Relaxed structures: R3m MoS2(0001) on Fd-3m Si(111)

4 cells of MoS2(0001) on 3 of Si(111), with [11-20] along [1-21]; the film is strained by +4.7% and +4.7% in the plane and −2.1% along its normal. The learned potential PET-MAD placed the film on the substrate, for up to three pairs of terminations. DFT then relaxed up to 6 Å on each side of the interface, with the rest of the substrate held and the rest of the film rigid, and the same atoms of each slab alone.

The interface (3 H, 16 Mo, 32 S and 48 Si atoms), relaxed in r2SCAN+rVV10:
99
Lattice="0 6.6516 0 -5.7604 -3.3258 0 0 0 61.44" pbc="T T F"
H -3.829 0.006 6.932
H -5.749 3.332 6.932
H -1.909 3.332 6.932
Si -3.832 0.004 8.426
Si -5.752 3.33 8.426
Si -1.911 3.33 8.426
Si -5.753 1.111 9.182
Si -1.913 1.111 9.182
Si -3.833 4.437 9.182
Si -5.751 1.112 11.531
Si -1.911 1.112 11.531
Si -3.831 4.438 11.531
Si -5.751 -1.106 12.31
Si -3.831 2.22 12.31
Si -1.911 5.546 12.31
Si -1.92 -1.109 14.657
Si -3.84 2.217 14.657
Si 0 2.217 14.657
Si -3.84 0 15.441
Si 0 0 15.441
Si -1.92 3.326 15.441
Si -3.84 0 17.793
Si 0 0 17.793
Si -1.92 3.326 17.793
Si -3.84 -2.217 18.576
Si -1.92 1.109 18.576
Si 0 4.434 18.576
Si -3.84 -2.217 20.928
Si -1.92 1.109 20.928
Si 0 4.434 20.928
Si -1.92 -1.109 21.712
Si -3.84 2.217 21.712
Si 0 2.217 21.712
Si -1.92 -1.109 24.064
Si -3.84 2.217 24.064
Si 0 2.217 24.064
Si -3.84 0 24.848
Si 0 0 24.848
Si -1.92 3.326 24.848
Si -3.856 0.009 27.199
Si -5.758 3.315 27.199
Si -1.907 3.343 27.201
Si -1.921 1.114 27.93
Si -3.841 -2.213 27.961
Si -5.757 1.116 28.049
Si -3.848 -2.2 30.307
Si -1.921 1.116 30.266
Si -0.003 4.446 30.438
Si -1.965 -1.058 31.089
Si -3.781 2.248 31.084
Si -0.024 2.175 31.092
S -2.826 -0.631 33.34
S -0.028 1.171 33.343
S -3.007 2.695 33.346
S -0.035 4.399 33.507
Mo -1.949 1.076 34.862
Mo -4.814 -0.593 34.959
Mo -4.849 2.757 34.962
Mo -1.968 4.39 34.951
S -2.888 -0.571 36.418
S -0.061 1.092 36.424
S -2.916 2.712 36.414
S -0.041 4.399 36.468
S -3.876 1.082 39.459
S -0.996 2.744 39.459
S -3.876 4.407 39.459
S -0.996 6.07 39.459
Mo -2.917 -0.58 40.974
Mo -0.036 1.083 40.974
Mo -2.917 2.746 40.974
Mo -0.036 4.408 40.974
S -3.876 1.081 42.487
S -0.996 2.744 42.487
S -3.876 4.407 42.487
S -0.996 6.069 42.487
S -4.836 -0.581 45.533
S -1.956 1.081 45.533
S -4.836 2.744 45.533
S -1.956 4.407 45.533
Mo -3.877 1.083 47.048
Mo -0.997 2.745 47.048
Mo -3.877 4.408 47.048
Mo -0.997 6.071 47.048
S -4.837 -0.582 48.562
S -1.956 1.081 48.562
S -4.837 2.744 48.562
S -1.956 4.407 48.562
S -2.912 -0.576 51.581
S -0.032 1.087 51.581
S -2.912 2.749 51.581
S -0.032 4.412 51.581
Mo -4.833 -0.578 53.095
Mo -1.953 1.085 53.095
Mo -4.833 2.748 53.095
Mo -1.953 4.411 53.095
S -2.913 -0.578 54.608
S -0.033 1.085 54.608
S -2.913 2.748 54.608
S -0.033 4.411 54.608

The strained slab of R3m MoS2(0001) alone (16 Mo and 32 S atoms), relaxed in r2SCAN+rVV10:
48
Lattice="0 6.6516 0 -5.7604 -3.3258 0 0 0 34.56" pbc="T T F"
S -2.916 -0.57 6.687
S -0.035 1.093 6.687
S -2.916 2.756 6.687
S -0.035 4.419 6.687
Mo -4.836 -0.57 8.197
Mo -1.956 1.093 8.197
Mo -4.836 2.756 8.197
Mo -1.956 4.419 8.197
S -2.916 -0.57 9.707
S -0.035 1.093 9.707
S -2.916 2.756 9.707
S -0.035 4.419 9.706
S -3.874 -2.234 12.731
S -0.994 -0.572 12.731
S -3.874 1.091 12.731
S -0.994 2.754 12.731
Mo -2.915 -0.57 14.246
Mo -0.035 1.093 14.246
Mo -2.915 2.755 14.246
Mo -0.035 4.418 14.246
S -3.875 -2.235 15.759
S -0.994 -0.572 15.759
S -3.875 1.091 15.759
S -0.994 2.754 15.759
S -4.834 -0.572 18.805
S -1.954 1.091 18.805
S -4.834 2.754 18.805
S -1.954 4.417 18.805
Mo -3.875 -2.233 20.32
Mo -0.995 -0.57 20.32
Mo -3.875 1.093 20.32
Mo -0.995 2.755 20.32
S -4.835 -0.572 21.834
S -1.954 1.091 21.834
S -4.835 2.754 21.834
S -1.954 4.417 21.834
S -2.91 -0.567 24.853
S -0.03 1.096 24.853
S -2.91 2.759 24.853
S -0.03 4.422 24.853
Mo -4.832 -0.568 26.367
Mo -1.951 1.095 26.367
Mo -4.832 2.758 26.367
Mo -1.951 4.421 26.367
S -2.911 -0.568 27.881
S -0.031 1.095 27.881
S -2.911 2.758 27.881
S -0.031 4.42 27.881
